Relaxed surfaces of Cs2ZnPb (Cmcm)

Miller indices refer to the conventional cell with roughly a = 12.2 Å, b = 8.6 Å, c = 7.1 Å. A slab's termination, or an adsorbate's site, needn't be the most stable one. Unless it was free, the lattice is the bulk crystal's, which may come from another functional.

A (310) slab (12 Cs, 6 Pb and 6 Zn atoms), relaxed in r2SCAN with the first 8 atoms held:
24
Lattice="7.1705 0 0 0 13.8662 0 0 0 29.7235" pbc="T T F"
Pb 5.378 6.046 14.005
Cs 5.378 10.132 14.239
Cs 5.378 0.91 14.285
Zn 0 4.294 14.862
Zn 3.585 4.294 14.862
Cs 1.793 7.677 15.439
Cs 1.793 12.322 15.485
Pb 1.793 2.541 15.718
Cs 1.793 12.102 8.376
Pb 5.378 13.379 10.303
Cs 5.378 8.574 10.53
Zn 3.633 11.753 11.436
Zn 7.123 11.753 11.436
Cs 1.793 1.305 11.716
Cs 1.793 5.884 11.932
Pb 1.793 9.915 12.036
Pb 5.378 12.539 17.688
Cs 5.378 2.704 17.792
Cs 5.378 7.282 18.008
Zn 0.047 10.7 18.288
Zn 3.538 10.7 18.288
Cs 1.793 0.013 19.194
Pb 1.793 9.075 19.421
Cs 5.378 10.352 21.348

A (110) slab (8 Cs, 4 Pb and 4 Zn atoms), relaxed in r2SCAN with the first 6 atoms held:
16
Lattice="7.1705 0 0 0 7.3709 0 0 0 30.1026" pbc="T T F"
Cs 5.378 6.838 12.793
Pb 1.793 1.593 13.232
Cs 5.378 2.779 15.052
Cs 1.793 5.299 15.051
Pb 5.378 6.484 16.87
Cs 1.793 1.239 17.309
Cs 5.378 0.582 8.521
Pb 5.378 4.015 10.14
Cs 1.793 5.58 10.283
Zn 0.024 2.674 11.569
Zn 3.561 2.674 11.569
Zn 3.609 5.403 18.534
Zn 7.146 5.403 18.534
Cs 5.378 2.497 19.82
Pb 1.793 4.062 19.962
Cs 1.793 0.124 21.581
